Relaxed point defects in PdGe64 (R-3m)

Each is one defect in a periodic cell, named by the atoms that it adds and removes. Nearby atoms may have rearranged, and its site needn't be the most stable one. Unless it was free, the lattice is the bulk crystal's, which may come from another functional.

One interstitial C atom (CGe64Pd, charge +2), loosely relaxed in r2SCAN:
66
Lattice="8.0602 4.6536 6.5719 -8.0602 4.6536 6.5719 0 -9.3071 6.5719" pbc="T T T"
Pd -0.559 0.064 1.094
Ge 0.111 -2.482 2.847
Ge 2.019 1.195 2.84
Ge -2.002 0.512 3.082
Ge 0.209 -0.211 3.795
Ge -1.985 3.493 6.048
Ge 0.126 -6.819 6.057
Ge -1.971 -3.475 6.117
Ge 2.126 -3.423 6.118
Ge 4.05 0.012 6.093
Ge -5.999 3.465 6.109
Ge 2.036 3.493 6.123
Ge -4.03 -0.029 6.159
Ge 0.037 -0.027 6.232
Ge 6.014 3.486 6.193
Ge 0.113 -4.528 6.93
Ge -3.972 2.317 6.908
Ge 0.018 2.338 6.915
Ge -2.006 -1.175 6.967
Ge 2.08 -1.139 6.991
Ge 4.031 2.308 6.966
C -1.993 -7.018 8.959
Ge 4.072 -4.659 9.428
Ge -4.061 -4.558 9.364
Ge 0.136 -4.483 9.377
Ge -6.006 -1.177 9.423
Ge 2.058 -1.153 9.428
Ge 6.06 -1.159 9.401
Ge -2.001 -1.127 9.426
Ge 3.999 2.202 9.411
Ge -3.989 2.346 9.369
Ge 0.008 2.324 9.375
Ge -1.987 5.829 9.434
Ge 2.012 5.835 9.406
Ge -1.922 -5.525 10.132
Ge 2.035 -5.786 10.243
Ge 4.058 -2.334 10.22
Ge -5.927 1.108 10.245
Ge 1.987 1.135 10.236
Ge 6.074 1.149 10.235
Ge -1.996 1.194 10.231
Ge 0.019 4.639 10.225
Ge -4.014 4.668 10.208
Ge -4.007 -2.296 10.263
Ge 0.041 -2.231 10.252
Ge 3.859 4.466 10.285
Ge 3.876 -2.216 12.646
Ge -4.014 -2.317 12.717
Ge -0.007 -2.307 12.703
Ge -1.991 1.165 12.693
Ge 1.976 1.203 12.681
Ge -0.009 4.595 12.676
Ge -6.047 -3.509 13.52
Ge -2.004 -3.496 13.528
Ge 1.99 -3.499 13.528
Ge -3.986 0 13.545
Ge 0.01 0.004 13.542
Ge 4.022 0.096 13.487
Ge -2.024 3.483 13.516
Ge 0.071 6.903 13.511
Ge 2.019 3.5 13.554
Ge 6.027 -2.736 13.666
Ge 0.035 0.012 15.999
Ge 2.06 -1.149 16.799
Ge 0.02 2.342 16.769
Ge -1.968 -1.136 16.859

One interstitial C atom (CGe64Pd, charge +4), loosely relaxed in r2SCAN:
66
Lattice="8.0602 4.6536 6.5719 -8.0602 4.6536 6.5719 0 -9.3071 6.5719" pbc="T T T"
Ge -0.031 -2.277 2.844
Ge -2.025 1.137 2.873
Ge 2.04 1.122 2.94
Ge -0.019 0.011 3.659
Ge -1.973 -3.537 6.047
Ge -0.122 -6.834 6.122
Ge -4.025 -0.004 6.138
Ge 0.033 0.011 6.124
Ge 4.057 -0.006 6.132
Ge -5.917 3.356 6.061
Ge 5.953 3.377 6.086
Ge -1.978 3.483 6.127
Ge 2.046 -3.447 6.159
Ge 2.018 3.477 6.168
Ge -1.967 -1.2 6.82
Ge 0.067 -4.57 7.025
Ge 2.042 -1.135 6.952
Ge -3.923 2.31 7.023
Ge 0.016 2.31 6.969
Ge 3.992 2.286 7.021
Ge -3.734 -4.657 9.304
Ge -1.968 -1.46 9.299
Ge 5.995 -1.169 9.345
Ge 2.037 -1.145 9.401
Ge -6.34 -0.921 9.353
Ge -0.045 2.232 9.426
Ge -2.003 5.795 9.366
Ge 2.046 5.84 9.405
Ge 0.103 -4.701 9.474
Ge 4.072 -4.631 9.492
Ge -4.023 2.297 9.463
Ge 4.012 2.324 9.467
C -3.321 -2.815 9.641
Ge 4.034 -2.318 10.247
Ge -2.081 0.966 10.249
Ge 6.052 1.146 10.169
Ge 0.007 4.628 10.184
Ge -1.87 -5.892 10.259
Ge 2.11 -5.85 10.294
Ge 0.127 -2.381 10.274
Ge 2.011 1.154 10.272
Ge -6.104 1.307 10.283
Ge -3.968 4.631 10.26
Ge 4.026 4.652 10.254
Ge -4.561 -1.85 10.658
Ge -0.019 4.585 12.625
Ge 0.005 -2.308 12.721
Ge 3.961 -2.34 12.672
Ge -1.994 1.098 12.71
Ge 2.024 1.138 12.732
Ge -4.078 -2.254 12.981
Ge 4.1 -0.008 13.441
Ge -1.999 -3.494 13.488
Ge 1.993 -3.51 13.532
Ge -2.012 3.44 13.465
Ge 2.033 3.497 13.503
Ge 0.091 6.864 13.55
Ge 5.965 -3.431 13.579
Ge 0.026 -0.005 13.577
Ge -4.021 0.084 13.644
Ge -6.051 -3.498 13.654
Ge 0.065 0 16.041
Ge -1.97 -1.194 16.795
Ge 2.192 -1.092 16.757
Ge -0.1 2.343 16.823
Pd 0.004 -0.012 19.397

One interstitial C atom (CGe64Pd), loosely relaxed in r2SCAN:
66
Lattice="8.0602 4.6536 6.5719 -8.0602 4.6536 6.5719 0 -9.3071 6.5719" pbc="T T T"
Ge -0.046 -2.328 2.94
Ge -2.095 1.131 2.976
Ge 1.754 1.34 3.209
Ge -0.122 -0.047 3.869
Ge 3.995 0.005 6.149
Ge -6.055 3.241 6.077
Ge -2.042 -3.478 6.187
Ge 1.995 -3.504 6.19
Ge -4.027 -0.04 6.178
Ge -1.994 3.504 6.176
Ge 6.034 3.507 6.19
Ge -0.045 -0.022 6.293
Ge 2.004 3.556 6.307
Ge 0.021 -7.038 6.74
Ge -0.038 -4.621 7.014
Ge -2.051 -1.189 7.045
Ge 1.999 -1.175 7.019
Ge -3.983 2.274 6.97
Ge 4.011 2.324 6.998
Ge -0.016 2.325 7.052
C 1.36 -7.581 7.986
Ge -6.041 -1.135 9.439
Ge -4.12 2.393 9.43
Ge -4.052 -4.668 9.454
Ge 3.946 -4.69 9.503
Ge -0.062 -4.588 9.472
Ge 1.991 -1.161 9.477
Ge -2.06 -1.11 9.47
Ge 5.947 -1.138 9.51
Ge -0.062 2.331 9.507
Ge 3.987 2.341 9.453
Ge -2.083 5.823 9.46
Ge 1.934 5.798 9.498
Ge -4.036 -2.328 10.219
Ge -4.171 4.736 10.235
Ge -2.039 -5.822 10.288
Ge 3.966 -2.363 10.32
Ge -0.056 -2.281 10.274
Ge -6.079 1.173 10.295
Ge -2.121 1.214 10.281
Ge 1.978 1.17 10.283
Ge 5.976 1.185 10.308
Ge 3.947 4.646 10.315
Ge -0.093 4.654 10.322
Ge 1.901 -5.67 10.469
Ge -3.817 -2.298 12.647
Ge 0.072 -2.328 12.722
Ge -2.097 1.161 12.748
Ge 2.022 1.195 12.743
Ge 4.012 -2.324 12.776
Ge -0.063 4.639 12.787
Ge -5.567 -3.773 13.334
Ge -0.022 0.011 13.423
Ge -1.899 -3.482 13.57
Ge 2.018 -3.463 13.648
Ge -4.083 -0.047 13.604
Ge 4.01 -0.001 13.57
Ge -2.077 3.471 13.599
Ge 1.993 3.519 13.563
Ge -0.061 6.955 13.626
Ge 5.956 -3.519 13.667
Ge -0.14 0.003 15.852
Ge 1.942 -1.173 16.72
Ge -0.032 2.38 16.678
Ge -2.075 -1.167 16.859
Pd 0.721 0.663 18.182

One interstitial C atom (CGe64Pd, charge +1, atomic moments summing to 0.6 μB), loosely relaxed in r2SCAN:
66
Lattice="8.0602 4.6536 6.5719 -8.0602 4.6536 6.5719 0 -9.3071 6.5719" pbc="T T T"
Pd -0.548 0.034 1.044
Ge 0.083 -2.453 2.824
Ge 2.052 1.192 2.846
Ge -1.972 0.567 3.054
Ge 0.21 -0.186 3.772
Ge -1.998 3.493 6.041
Ge 0.146 -6.833 6.076
Ge -1.986 -3.49 6.13
Ge 2.111 -3.429 6.122
Ge 4.062 0.009 6.106
Ge -6.016 3.453 6.118
Ge 2.037 3.488 6.132
Ge -4.028 -0.036 6.165
Ge 0.042 -0.036 6.218
Ge 6.058 3.398 6.169
Ge 0.1 -4.536 6.942
Ge -3.983 2.313 6.915
Ge 0.004 2.33 6.898
Ge -2.006 -1.18 6.969
Ge 2.083 -1.145 6.988
Ge 4.03 2.308 6.968
C -2.071 -6.962 8.962
Ge 4.062 -4.642 9.427
Ge -4.094 -4.49 9.38
Ge 0.112 -4.516 9.399
Ge 6.066 -1.17 9.41
Ge -6.027 -1.134 9.431
Ge -1.995 -1.14 9.432
Ge 2.054 -1.143 9.431
Ge 4.009 2.211 9.419
Ge -3.987 2.342 9.379
Ge 0.007 2.337 9.364
Ge -1.972 5.843 9.435
Ge 2.049 5.834 9.414
Ge -2.009 -5.464 10.134
Ge 2.036 -5.787 10.247
Ge 4.046 -2.319 10.226
Ge -5.964 1.15 10.242
Ge 1.98 1.149 10.228
Ge 6.072 1.143 10.242
Ge -1.991 1.186 10.226
Ge -3.988 4.664 10.216
Ge 0.033 4.651 10.217
Ge -4.046 -2.241 10.266
Ge 0.046 -2.249 10.252
Ge 3.904 4.478 10.291
Ge -4.001 -2.32 12.72
Ge 0.01 -2.312 12.707
Ge 3.922 -2.238 12.665
Ge -1.992 1.156 12.693
Ge 1.995 1.191 12.678
Ge 0.026 4.548 12.672
Ge -6.029 -3.512 13.523
Ge -1.992 -3.498 13.527
Ge 2.005 -3.5 13.531
Ge -3.997 -0.001 13.541
Ge 0.012 0.004 13.535
Ge 3.997 0.075 13.491
Ge -2.015 3.473 13.519
Ge 0.049 6.843 13.478
Ge 2.028 3.472 13.556
Ge 6.054 -2.758 13.67
Ge 0.034 0.008 15.996
Ge -1.985 -1.119 16.843
Ge 2.056 -1.142 16.804
Ge 0.027 2.338 16.783
